Relaxed surfaces of ScNiAl2 (Cmcm)

Miller indices refer to the conventional cell with roughly a = 4.0 Å, b = 9.6 Å, c = 6.6 Å. A slab's termination, or an adsorbate's site, needn't be the most stable one. Unless it was free, the lattice is the bulk crystal's, which may come from another functional.

A (010) slab (12 Al, 6 Ni and 6 Sc atoms), relaxed in r2SCAN:
24
Lattice="3.9954 0 0 0 6.6629 0 0 0 27.8526" pbc="T T F"
Sc 0 4.997 7.635
Al 1.998 0.372 8.274
Al 1.998 2.96 8.274
Ni 0 1.666 8.753
Ni 1.998 4.997 9.544
Al 0 3.65 10.185
Al 0 6.345 10.185
Sc 1.998 1.666 10.972
Sc 1.998 4.997 12.168
Al 0 0.342 12.958
Al 0 2.989 12.958
Ni 1.998 1.666 13.565
Ni 0 4.997 14.288
Al 1.998 3.674 14.894
Al 1.998 6.321 14.894
Sc 0 1.666 15.684
Sc 0 4.997 16.881
Al 1.998 0.318 17.667
Al 1.998 3.013 17.667
Ni 0 1.666 18.308
Ni 1.998 4.997 19.1
Al 0 3.703 19.578
Al 0 6.291 19.578
Sc 1.998 1.666 20.218

A (170) slab (36 Al, 18 Ni and 18 Sc atoms), relaxed in r2SCAN:
72
Lattice="6.6629 0 0 0 14.7644 0 0 0 26.5268" pbc="T T F"
Al 3.649 12.332 7.657
Al 6.345 12.332 7.657
Sc 1.666 14.549 7.667
Ni 4.997 10.349 7.843
Ni 4.997 14.103 8.645
Al 0.408 9.842 8.763
Al 2.923 9.842 8.763
Ni 1.666 11.994 8.819
Al 3.709 1.432 8.854
Al 6.286 1.432 8.854
Sc 1.666 3.541 8.886
Sc 4.997 7.835 8.922
Ni 4.997 3.16 9.956
Al 0.311 13.661 10.042
Al 3.02 13.661 10.042
Ni 1.666 1.007 10.061
Al 3.69 5.219 10.136
Al 6.304 5.219 10.136
Sc 1.666 7.378 10.065
Sc 4.997 11.458 10.117
Al 0.316 2.718 11.306
Al 3.016 2.718 11.306
Ni 1.666 4.806 11.35
Ni 4.997 6.935 11.309
Sc 1.666 11.136 11.307
Sc 4.997 0.562 11.408
Al 3.672 8.993 11.433
Al 6.322 8.993 11.433
Sc 1.666 0.167 12.515
Al 0.333 6.492 12.608
Al 2.999 6.492 12.608
Ni 4.997 10.704 12.608
Al 3.677 12.79 12.649
Al 6.317 12.79 12.649
Sc 4.997 4.348 12.718
Ni 1.666 8.571 12.678
Sc 1.666 3.964 13.809
Ni 4.997 14.506 13.849
Al 3.664 1.82 13.919
Al 6.33 1.82 13.919
Al 0.346 10.287 13.878
Al 2.986 10.287 13.878
Ni 1.666 12.373 13.919
Sc 4.997 8.145 14.011
Sc 1.666 7.751 15.119
Al 0.341 14.084 15.094
Al 2.991 14.084 15.094
Ni 1.666 1.377 15.218
Ni 4.997 3.507 15.177
Al 3.647 5.595 15.221
Al 6.347 5.595 15.221
Sc 4.997 11.941 15.219
Al 0.359 3.094 16.391
Al 2.973 3.094 16.391
Sc 1.666 11.619 16.41
Sc 4.997 0.935 16.462
Ni 4.997 7.306 16.465
Al 3.643 9.416 16.485
Al 6.352 9.416 16.485
Ni 1.666 5.152 16.57
Sc 1.666 0.478 17.605
Sc 4.997 4.771 17.641
Al 0.377 6.88 17.673
Al 2.954 6.88 17.673
Ni 4.997 11.083 17.707
Al 3.74 13.235 17.764
Al 6.255 13.235 17.764
Ni 1.666 8.974 17.882
Ni 1.666 12.728 18.684
Sc 4.997 8.528 18.859
Al 0.318 10.745 18.87
Al 3.014 10.745 18.87

A (021) slab (12 Al, 6 Ni and 6 Sc atoms), relaxed in r2SCAN:
24
Lattice="3.9954 0 0 1.9977 8.1753 0 0 0 25.5783" pbc="T T F"
Sc 3.995 1.133 7.605
Al 3.995 7.245 7.968
Al 1.997 3.4 8.331
Ni 1.997 5.918 8.324
Al 3.995 4.99 9.377
Ni 3.995 2.587 9.625
Al 1.997 1.182 9.884
Sc 1.997 7.239 10.395
Sc 1.998 3.823 11.286
Al 3.995 1.71 11.871
Ni 1.998 0.3 12.154
Al 3.995 6.059 12.189
Ni 1.998 5.309 13.424
Al 1.998 7.725 13.39
Al 3.995 3.899 13.707
Sc 1.998 1.787 14.292
Sc 3.996 6.546 15.183
Al 1.998 4.427 15.694
Ni 3.996 3.022 15.953
Al 3.996 0.619 16.202
Al 1.998 2.209 17.248
Ni 3.996 7.867 17.254
Al 1.998 6.539 17.611
Sc 3.996 4.476 17.974

A (041) slab (20 Al, 10 Ni and 10 Sc atoms), relaxed in r2SCAN:
40
Lattice="3.9954 0 0 1.9977 14.1429 0 0 0 25.4158" pbc="T T F"
Al 1.998 12.875 7.648
Al 1.998 2.449 8.13
Ni 3.996 1.112 8.171
Sc 3.995 4.482 8.281
Sc 3.995 8.172 8.429
Al 1.998 10.352 8.383
Ni 3.995 11.702 8.468
Al 3.996 14.081 8.968
Al 1.998 6.437 9.61
Ni 1.998 8.795 10.235
Al 3.995 10.278 10.432
Sc 3.996 1.801 10.51
Sc 1.998 12.445 10.508
Al 1.998 3.97 10.552
Ni 3.995 5.421 10.646
Al 3.995 7.756 11.299
Al 1.998 0.186 11.922
Ni 1.998 2.53 12.488
Al 3.995 3.978 12.594
Sc 1.998 6.111 12.674
Sc 1.998 9.688 12.742
Al 3.995 11.821 12.822
Ni 1.998 13.269 12.927
Al 3.995 1.47 13.494
Al 3.995 8.043 14.117
Ni 3.995 10.378 14.769
Sc 1.998 3.354 14.908
Al 1.997 11.828 14.864
Sc 3.995 13.998 14.905
Al 3.995 5.52 14.984
Ni 1.998 7.003 15.181
Al 1.998 9.361 15.806
Al 3.995 1.717 16.448
Ni 3.996 4.096 16.948
Al 1.998 5.446 17.032
Sc 3.995 7.626 16.986
Sc 3.995 11.317 17.135
Ni 1.998 0.544 17.245
Al 1.998 13.35 17.286
Al 1.998 2.924 17.768
